Relaxed surfaces of BaSr3N8Mg8 (P2/m)

Miller indices refer to the conventional cell with roughly a = 6.3 Å, b = 3.6 Å, c = 12.8 Å, beta = 90.0°. A slab's termination, or an adsorbate's site, needn't be the most stable one. Unless it was free, the lattice is the bulk crystal's, which may come from another functional.

A (001) slab (1 Ba, 8 Mg, 8 N and 3 Sr atoms), relaxed in r2SCAN+rVV10 with the first 8 atoms held:
20
Lattice="3.6158 0 0 0 6.2696 0 0 0 26.9956" pbc="T T F"
N 0 2.086 11.99
N 1.808 5.217 12.017
Mg 1.808 1.046 12.568
Mg 0 4.166 12.563
Mg 0 2.092 14.216
Mg 1.808 5.212 14.216
N 1.808 1.063 14.751
N 0 4.152 14.8
Mg 0 2.082 7.892
Mg 1.808 5.218 7.89
N 1.808 1.037 8.481
N 0 4.173 8.477
Sr 1.808 3.127 10.228
Sr 0 6.264 10.234
Sr 1.808 3.137 16.657
Ba 0 6.262 16.662
N 0 2.128 18.475
N 1.808 5.217 18.572
Mg 1.808 1.07 19.094
Mg 0 4.183 19.118

A (11-2) slab (4 Ba, 32 Mg, 32 N and 12 Sr atoms), relaxed in r2SCAN+rVV10:
80
Lattice="7.2376 0 0 -3.601 14.2935 0 0 0 25.9561" pbc="T T F"
Mg 0.011 5.461 8.135
Mg 3.626 5.46 8.115
Mg -1.79 12.495 8.147
Ba 5.421 1.594 8.178
Mg 1.826 12.542 8.193
N 1.819 6.392 8.596
N 5.438 6.38 8.625
Sr 0.02 8.605 8.61
Sr 3.632 8.607 8.594
N -0.003 13.455 8.64
N 3.657 13.45 8.633
Sr 1.793 1.324 8.697
N 3.631 3.487 8.949
N 0.003 3.46 9.027
N -1.793 10.543 9.051
N 1.827 10.563 9.058
Mg 1.815 4.385 9.669
Mg 5.44 4.417 9.702
Mg 0.01 11.477 9.732
Mg 3.644 11.477 9.726
Mg 1.827 6.89 10.681
Mg 5.442 6.91 10.694
Mg 0.067 13.971 10.712
Mg 3.586 13.967 10.707
N 1.782 0.62 11.365
N 3.637 7.841 11.389
N 0.013 7.864 11.352
N 5.447 0.596 11.469
Sr -0.031 2.648 11.575
Ba 3.646 2.696 11.602
Sr -1.8 9.846 11.605
Sr 1.834 9.846 11.604
N 1.816 4.951 11.69
N 5.453 4.911 11.751
N 0.019 11.987 11.77
N 3.632 11.968 11.77
Mg 0.013 5.852 12.344
Mg 3.64 5.863 12.376
Mg -1.799 12.927 12.373
Mg 1.831 12.92 12.431
Mg 0.011 8.244 13.525
Mg 1.803 1.008 13.58
Mg 5.43 1.02 13.612
Mg 3.641 8.238 13.584
N -0.01 1.96 14.205
N -1.79 9.197 14.186
N 1.823 9.178 14.186
N 3.627 1.92 14.266
Ba 1.798 4.175 14.354
Sr 5.474 4.224 14.381
Sr 0.009 11.319 14.353
Sr 3.643 11.319 14.351
N -0.004 6.275 14.487
N 3.661 6.252 14.591
N -1.795 13.323 14.567
N 1.829 13.301 14.604
Mg -1.744 7.198 15.249
Mg 1.776 7.194 15.244
Mg 0.015 14.275 15.275
Mg 3.638 14.255 15.262
Mg -1.802 9.688 16.231
Mg 1.832 9.688 16.224
Mg 0.003 2.454 16.254
Mg 3.628 2.486 16.287
N 5.44 3.411 16.929
N 0.015 10.601 16.898
N 3.635 10.622 16.905
N 1.812 3.384 17.007
N 0.005 0.491 17.331
Sr 3.65 5.548 17.26
N -1.815 7.715 17.323
N 1.845 7.71 17.316
Sr 1.822 12.56 17.347
N 3.624 0.479 17.36
Sr -1.79 12.558 17.362
Mg 1.817 1.412 17.841
Mg 5.432 1.41 17.821
Ba 0.022 5.278 17.778
Mg 0.016 8.623 17.763
Mg 3.632 8.67 17.809

A (101) slab (2 Ba, 16 Mg, 16 N and 6 Sr atoms), relaxed in r2SCAN+rVV10 with the first 20 atoms held:
40
Lattice="3.6158 0 0 0 14.2867 0 0 0 25.9692" pbc="T T F"
Mg 1.808 4.134 10.733
Mg 0 11.177 10.77
N 0 5.108 11.415
N 1.808 12.109 11.461
Ba 0 0 11.583
Sr 1.808 7.143 11.583
N 1.808 2.178 11.705
N 0 9.178 11.751
Mg 0 3.109 12.396
Mg 1.808 10.153 12.433
Mg 0 5.504 13.537
Mg 1.808 12.557 13.602
N 1.808 6.455 14.242
N 0 13.545 14.3
Sr 1.808 1.373 14.401
Sr 0 8.516 14.401
N 0 3.487 14.502
N 1.808 10.577 14.561
Mg 1.808 4.476 15.201
Mg 0 11.528 15.266
Mg 0 2.705 8.087
Mg 1.808 9.805 8.165
N 1.808 3.641 8.616
Sr 0 5.838 8.614
Sr 1.808 12.958 8.579
N 0 10.751 8.653
N 0 0.716 8.948
N 1.808 7.822 9.03
Mg 1.808 1.667 9.636
Mg 0 8.729 9.696
Mg 1.808 6.946 16.273
Mg 0 14.011 16.309
N 0 7.895 16.932
N 1.808 0.636 16.967
N 1.808 5.022 17.326
Sr 1.808 9.823 17.378
N 0 12.02 17.361
Ba 0 2.686 17.557
Mg 0 5.943 17.816
Mg 1.808 12.944 17.841

A (102) slab (6 Ba, 48 Mg, 48 N and 18 Sr atoms), relaxed in r2SCAN+rVV10:
120
Lattice="7.2316 0 0 0 17.9406 0 0 0 29.2659" pbc="T T F"
Sr 5.424 6.227 7.945
Sr 5.424 14.991 7.961
Mg 5.424 3.351 8.326
Mg 1.808 3.871 8.343
Mg 5.424 12.136 8.389
Mg 1.808 12.661 8.404
N 3.746 4.56 8.531
N 7.101 4.56 8.531
N 3.748 13.379 8.584
N 7.1 13.379 8.584
Ba 0.07 0.019 9.791
Ba 3.546 0.019 9.791
N 1.808 2.154 9.815
N 5.424 1.982 9.858
N 1.808 11 9.896
N 5.424 10.832 9.952
Sr 0.05 9.004 10.101
Sr 3.566 9.004 10.101
Mg 3.62 3.178 10.171
Mg 7.228 3.178 10.171
Mg 3.62 12.035 10.238
Mg 7.227 12.035 10.238
Mg 0.106 5.865 10.252
Mg 3.509 5.865 10.252
Mg 0.097 14.723 10.298
Mg 3.519 14.723 10.298
N 5.424 6.96 10.46
N 5.424 15.793 10.469
N 1.808 6.999 10.724
N 1.808 15.831 10.728
N 0.014 4.307 11.894
N 3.602 4.307 11.894
N 0.01 13.177 11.981
N 3.606 13.177 11.981
Mg 5.424 5.368 12.139
Mg 1.808 5.423 12.246
Mg 5.424 14.251 12.193
Mg 1.808 14.304 12.288
Sr 1.808 2.145 12.435
Mg 5.424 16.933 12.402
Sr 5.424 2.066 12.462
Mg 5.424 8.039 12.479
Sr 1.808 11.144 12.512
Sr 5.424 11.088 12.534
Mg 1.808 16.967 12.487
Mg 1.808 8.064 12.556
N 3.617 0.157 12.852
N 7.23 0.157 12.852
N 3.618 9.176 12.904
N 7.23 9.176 12.904
N 5.424 6.516 14.022
N 5.424 15.386 14.026
N 1.808 6.526 14.106
N 1.808 15.391 14.106
Mg 3.635 7.595 14.422
Mg 7.212 7.595 14.422
Mg 3.634 16.491 14.384
Mg 7.214 16.491 14.384
Ba 0 4.377 14.633
Ba 3.616 4.377 14.633
Sr 0 13.348 14.633
Sr 3.616 13.348 14.633
Mg 0.019 1.16 14.844
Mg 3.597 1.16 14.844
Mg 0.018 10.204 14.882
Mg 3.598 10.204 14.882
N 1.808 2.238 15.244
N 5.424 2.229 15.159
N 1.808 11.309 15.24
N 5.424 11.304 15.16
N 0.002 8.598 16.414
N 3.614 8.598 16.414
N 0.002 17.519 16.362
N 3.614 17.519 16.362
Mg 5.424 0.691 16.709
Sr 1.808 15.607 16.732
Mg 1.808 0.715 16.787
Sr 5.424 6.609 16.831
Sr 1.808 6.688 16.804
Mg 5.424 9.728 16.779
Sr 5.424 15.551 16.753
Mg 1.808 9.762 16.864
Mg 5.424 3.332 17.02
Mg 5.424 12.391 16.978
Mg 1.808 3.386 17.127
Mg 1.808 12.444 17.073
N 3.625 13.518 17.285
N 7.222 13.518 17.285
N 3.629 4.447 17.372
N 7.218 4.447 17.372
N 5.424 1.756 18.542
N 5.424 10.864 18.538
N 1.808 1.795 18.806
N 1.808 10.903 18.797
Mg 3.722 2.89 19.014
Mg 7.125 2.89 19.014
Mg 3.713 11.973 18.968
Mg 7.135 11.973 18.968
Mg 0.004 14.661 19.028
Mg 3.612 14.661 19.028
Mg 0.004 5.577 19.095
Mg 3.612 5.577 19.095
Sr 3.665 17.691 19.165
Sr 7.182 17.691 19.165
N 1.808 15.863 19.314
N 1.808 6.773 19.408
N 5.424 15.695 19.37
N 5.424 6.601 19.451
Ba 3.685 8.736 19.474
Ba 7.162 8.736 19.474
N 0.13 4.194 20.735
N 3.485 4.194 20.735
N 0.132 13.316 20.682
N 3.484 13.316 20.682
Mg 5.424 4.883 20.923
Mg 1.808 5.404 20.94
Mg 5.424 14.034 20.862
Mg 1.808 14.559 20.877
Sr 1.808 2.528 21.321
Sr 1.808 11.704 21.305

A (101) slab (3 Ba, 24 Mg, 24 N and 9 Sr atoms), relaxed in r2SCAN+rVV10 with the first 24 atoms held:
60
Lattice="3.6158 0 0 0 14.2867 0 0 0 31.6058" pbc="T T F"
Mg 0 3.109 12.396
Mg 1.808 10.153 12.433
Mg 0 5.504 13.537
Mg 1.808 12.557 13.602
N 1.808 6.455 14.242
N 0 13.545 14.3
Sr 1.808 1.373 14.401
Sr 0 8.516 14.401
N 0 3.487 14.502
N 1.808 10.577 14.561
Mg 1.808 4.476 15.201
Mg 0 11.528 15.266
Mg 1.808 6.879 16.37
Mg 0 13.923 16.407
N 1.808 0.567 17.098
N 0 7.854 17.052
Ba 0 2.745 17.22
Sr 1.808 9.889 17.22
N 1.808 4.923 17.342
N 0 11.924 17.387
Mg 0 5.855 18.032
Mg 1.808 12.899 18.069
Mg 1.808 1.015 19.239
Mg 0 8.249 19.173
Mg 0 2.702 8.097
Mg 1.808 9.802 8.179
N 1.808 3.636 8.617
Sr 0 5.852 8.616
Sr 1.808 12.971 8.562
N 0 10.754 8.652
N 0 0.713 8.962
N 1.808 7.828 9.052
Mg 1.808 1.667 9.661
Mg 0 8.732 9.73
Mg 1.808 4.149 10.709
Mg 0 11.202 10.746
N 0 5.124 11.374
N 1.808 12.112 11.437
Sr 1.808 7.117 11.599
Ba 0 14.247 11.591
N 1.808 2.194 11.734
N 0 9.195 11.789
N 1.808 9.178 19.826
N 0 1.966 19.88
Sr 1.808 4.197 20.039
Sr 0 11.302 20.001
N 0 6.2 20.203
N 1.808 13.302 20.231
Mg 1.808 7.179 20.89
Mg 0 14.256 20.91
Mg 0 2.467 21.892
Mg 1.808 9.687 21.861
N 0 10.633 22.532
N 1.808 3.382 22.574
N 0 0.483 22.981
N 1.808 7.763 22.961
Sr 1.808 12.554 22.997
Ba 0 5.402 23.225
Mg 1.808 1.406 23.449
Mg 0 8.689 23.429

A (11-2) slab (6 Ba, 48 Mg, 48 N and 18 Sr atoms), relaxed in r2SCAN+rVV10 with the first 40 atoms held:
120
Lattice="7.2376 0 0 -3.601 14.2935 0 0 0 31.5854" pbc="T T F"
Mg 0.009 8.254 13.529
Mg 3.64 8.262 13.534
Mg 1.805 1.012 13.574
Mg 5.437 1.015 13.58
N -0.017 1.99 14.249
N -1.795 9.233 14.216
N 1.827 9.209 14.23
N 3.643 1.957 14.291
Ba 1.818 4.123 14.385
Sr 5.437 4.123 14.385
Sr 0.018 11.27 14.385
Sr 3.637 11.27 14.385
N -0.006 6.288 14.48
N 3.653 6.255 14.522
N -1.791 13.33 14.541
N 1.831 13.306 14.555
Mg -1.8 7.231 15.19
Mg 1.831 7.234 15.197
Mg 0.027 14.285 15.241
Mg 3.633 14.278 15.237
Mg -1.798 9.629 16.344
Mg 1.834 9.636 16.349
Mg -0.001 2.386 16.388
Mg 3.631 2.389 16.395
N 0.021 10.584 17.044
N 3.636 10.607 17.031
N 1.836 3.331 17.106
N 5.415 3.365 17.064
Ba 0.012 5.497 17.2
Sr 3.631 5.497 17.2
Sr -1.789 12.644 17.2
Sr 1.83 12.644 17.2
N 1.847 7.63 17.336
N -1.812 7.663 17.294
N 0.003 0.41 17.356
N 3.625 0.387 17.369
Mg 0.025 8.608 18.012
Mg 3.631 8.605 18.005
Mg 1.821 1.366 18.056
Mg 5.428 1.358 18.051
Mg 0.01 5.463 8.134
Mg 3.627 5.464 8.115
Mg -1.79 12.494 8.143
Ba 5.422 1.596 8.181
Mg 1.828 12.546 8.195
N 1.817 6.393 8.602
N 5.439 6.383 8.63
Sr 0.019 8.606 8.607
Sr 3.631 8.604 8.605
N -0.004 13.456 8.642
N 3.661 13.453 8.635
Sr 1.791 1.316 8.692
N 3.632 3.493 8.945
N 0.003 3.463 9.024
N -1.792 10.545 9.046
N 1.827 10.567 9.057
Mg 1.814 4.39 9.665
Mg 5.442 4.424 9.7
Mg 0.009 11.48 9.725
Mg 3.645 11.479 9.724
Mg 1.817 6.888 10.693
Mg 5.447 6.912 10.705
Mg 0.063 13.964 10.721
Mg 3.592 13.967 10.717
N 1.783 0.624 11.372
N 0.013 7.874 11.36
N 3.634 7.85 11.38
N 5.449 0.598 11.459
Sr -0.023 2.672 11.563
Ba 3.643 2.694 11.573
Sr -1.793 9.867 11.596
Sr 1.826 9.861 11.591
N 1.809 4.934 11.696
N 5.454 4.896 11.754
N 0.019 11.972 11.772
N 3.635 11.953 11.772
Mg 0.009 5.844 12.374
Mg 3.637 5.852 12.382
Mg -1.799 12.916 12.395
Mg 1.834 12.905 12.434
Mg 1.821 3.776 19.211
Mg 5.431 3.768 19.203
Mg 0.028 10.998 19.191
Mg 3.633 11.009 19.151
N 3.614 4.724 19.832
N -1.789 11.941 19.813
N 1.832 11.96 19.814
N 0.021 4.686 19.89
Sr 1.854 6.948 20.023
Ba 5.425 6.926 20.013
Sr 0.022 14.047 19.989
Sr 3.641 14.053 19.995
N 3.619 9.022 20.126
N 1.818 1.746 20.225
N 5.434 1.77 20.206
N 0.047 8.996 20.214
Mg 0.013 2.732 20.893
Mg 3.621 2.708 20.88
Mg -1.834 9.949 20.865
Mg 1.875 9.946 20.869
Mg 0.016 5.23 21.921
Mg 3.626 5.196 21.885
Mg -1.78 12.434 21.86
Mg 1.821 12.434 21.862
N 3.64 13.346 22.528
N 0.021 13.368 22.54
N 5.436 6.127 22.641
N 1.827 6.157 22.561
Sr 0.039 8.304 22.893
N -1.766 10.458 22.943
N 1.806 10.461 22.95
Sr 1.812 1.014 22.979
Sr 5.437 1.016 22.981
N 0.013 3.227 22.983
N 3.628 3.237 22.955
Ba 3.646 8.024 23.404
Mg 0.02 11.42 23.442
Mg 3.639 11.367 23.391
Mg 1.82 4.157 23.452
Mg 5.441 4.156 23.47
